Relaxed structures from a DFT study of Ta on Cu's site at the coherent twin boundary on (111) in Cu (Fm-3m)

They can include metastable forms and reference structures, such as a clean host or a free molecule. Learned potentials proposed many of the starting structures, and made any amorphous part.

A guest at one site (Cu191Ta), relaxed in r2SCAN:
192
Lattice="7.5852 -4.3793 0 0 8.7586 0 0 0 33.0426" pbc="T T T"
Cu 5.067 -2.926 2.067
Cu 1.294 -0.747 2.117
Cu 3.806 -0.74 2.075
Cu 6.322 -0.713 2.075
Cu 0 1.494 2.117
Cu 2.518 1.454 2.067
Cu 5.041 1.453 2.075
Cu 3.779 3.64 2.075
Cu 6.291 3.632 2.117
Cu 1.263 3.666 2.075
Cu 2.544 5.832 2.075
Cu 0 5.851 2.067
Cu 5.063 -1.462 4.138
Cu 3.787 0.726 4.138
Cu 6.32 0.737 4.138
Cu 2.522 2.917 4.138
Cu 1.265 5.116 4.138
Cu 3.798 5.105 4.138
Cu 6.321 -3.649 4.154
Cu 2.547 -1.471 4.16
Cu 1.264 0.73 4.154
Cu 0 2.941 4.16
Cu 5.038 2.909 4.16
Cu 0 7.299 4.154
Cu 3.801 -2.195 6.213
Cu 6.322 -2.188 6.204
Cu 0 0 6.214
Cu 2.529 -0.002 6.204
Cu 5.057 0 6.203
Cu 1.263 2.191 6.204
Cu 3.784 2.185 6.213
Cu 6.319 2.19 6.204
Cu 0 4.389 6.213
Cu 2.528 4.379 6.203
Cu 5.056 4.378 6.204
Cu 1.266 6.569 6.204
Cu 5.061 -2.922 8.275
Cu 1.266 -0.731 8.271
Cu 3.791 -0.73 8.27
Cu 6.321 -0.731 8.27
Cu 0 1.461 8.271
Cu 2.525 1.458 8.275
Cu 5.057 1.461 8.27
Cu 1.264 3.648 8.27
Cu 3.794 3.649 8.27
Cu 6.32 3.649 8.271
Cu 0 5.843 8.275
Cu 2.528 5.84 8.27
Cu 3.793 -2.19 10.337
Cu 6.323 -2.189 10.338
Cu 0 0 10.333
Cu 2.528 -0.001 10.338
Cu 5.057 0 10.333
Cu 1.263 2.19 10.338
Cu 3.792 2.189 10.337
Cu 6.32 2.191 10.338
Cu 0 4.38 10.337
Cu 2.528 4.379 10.333
Cu 5.057 4.378 10.338
Cu 1.265 6.57 10.338
Cu 6.322 -3.65 12.395
Cu 2.529 -1.46 12.398
Cu 5.058 -1.459 12.395
Cu 1.264 0.73 12.395
Cu 3.793 0.729 12.395
Cu 6.32 0.73 12.395
Cu 0 2.92 12.398
Cu 2.527 2.92 12.395
Cu 5.056 2.919 12.398
Cu 1.265 5.11 12.395
Cu 3.792 5.108 12.395
Cu 0 7.3 12.395
Cu 5.057 -2.92 14.455
Cu 1.265 -0.73 14.456
Cu 3.794 -0.73 14.456
Cu 6.32 -0.729 14.456
Cu 0 1.46 14.456
Cu 2.528 1.459 14.455
Cu 5.056 1.459 14.456
Cu 3.792 3.65 14.456
Cu 6.321 3.649 14.456
Cu 1.265 3.65 14.456
Cu 0 5.84 14.455
Cu 2.529 5.838 14.456
Cu 3.793 -2.19 16.516
Cu 6.321 -2.189 16.516
Cu 0 0 16.516
Cu 2.529 0 16.516
Cu 5.057 0 16.516
Cu 1.264 2.19 16.516
Cu 3.793 2.19 16.516
Cu 6.321 2.189 16.516
Cu 0 4.379 16.516
Cu 2.528 4.379 16.516
Cu 5.056 4.379 16.516
Cu 1.264 6.569 16.516
Cu 6.321 -3.649 18.575
Cu 2.528 -1.459 18.577
Cu 5.056 -1.459 18.575
Cu 1.265 0.73 18.575
Cu 3.794 0.73 18.575
Cu 6.32 0.729 18.575
Cu 0 2.919 18.577
Cu 2.529 2.92 18.575
Cu 5.057 2.92 18.577
Cu 1.265 5.108 18.575
Cu 3.792 5.109 18.575
Cu 0 7.298 18.575
Cu 5.056 -2.919 20.633
Cu 1.264 -0.73 20.637
Cu 3.793 -0.729 20.636
Cu 6.32 -0.73 20.636
Cu 0 1.459 20.637
Cu 2.529 1.46 20.633
Cu 5.058 1.459 20.636
Cu 1.265 3.649 20.636
Cu 6.322 3.65 20.637
Cu 3.792 3.651 20.636
Cu 0 5.838 20.633
Cu 2.527 5.838 20.636
Cu 3.792 -2.189 22.695
Cu 6.32 -2.191 22.693
Cu 0 0 22.699
Cu 2.528 0.001 22.693
Cu 5.057 0 22.699
Cu 1.265 2.188 22.693
Cu 3.793 2.19 22.695
Cu 6.323 2.189 22.693
Cu 0 4.379 22.695
Cu 2.528 4.379 22.699
Cu 5.057 4.381 22.693
Cu 1.263 6.569 22.693
Cu 6.32 -3.649 24.76
Cu 2.525 -1.458 24.757
Cu 5.057 -1.461 24.761
Cu 1.266 0.731 24.76
Cu 3.791 0.73 24.761
Cu 6.321 0.731 24.761
Cu 0 2.915 24.757
Cu 2.528 2.919 24.761
Cu 5.061 2.922 24.757
Cu 1.264 5.11 24.761
Cu 3.794 5.109 24.761
Cu 0 7.297 24.76
Cu 3.784 -2.185 26.818
Cu 6.319 -2.19 26.828
Cu 0 0 26.818
Cu 2.529 0.002 26.828
Cu 5.057 0 26.828
Cu 1.266 2.19 26.828
Cu 3.801 2.195 26.818
Cu 6.322 2.188 26.828
Cu 0 4.369 26.818
Cu 2.528 4.379 26.828
Cu 5.056 4.381 26.828
Cu 1.263 6.567 26.828
Cu 5.038 -2.909 28.871
Cu 1.264 -0.73 28.877
Cu 3.787 -0.726 28.894
Cu 6.32 -0.737 28.894
Cu 0 1.46 28.877
Cu 2.547 1.471 28.871
Cu 5.063 1.462 28.894
Cu 1.265 3.643 28.894
Cu 6.321 3.649 28.877
Cu 3.798 3.653 28.894
Cu 0 5.817 28.871
Cu 2.522 5.842 28.894
Cu 6.291 -3.632 30.914
Cu 1.294 0.747 30.914
Cu 0 7.265 30.914
Cu 2.518 -1.454 30.964
Cu 5.041 -1.453 30.956
Cu 3.806 0.74 30.956
Cu 6.322 0.713 30.956
Cu 0 2.907 30.964
Cu 2.544 2.927 30.956
Cu 5.067 2.926 30.964
Cu 1.263 5.092 30.956
Cu 3.779 5.119 30.956
Cu 3.793 -2.19 33.037
Cu 6.294 -2.143 33.037
Ta 0 0 33.037
Cu 2.582 0 33.037
Cu 5.057 0 33.037
Cu 6.294 2.143 33.037
Cu 1.291 2.236 33.037
Cu 3.793 2.19 33.037
Cu 0 4.379 33.037
Cu 2.528 4.379 33.037
Cu 5.003 4.379 33.037
Cu 1.291 6.523 33.037
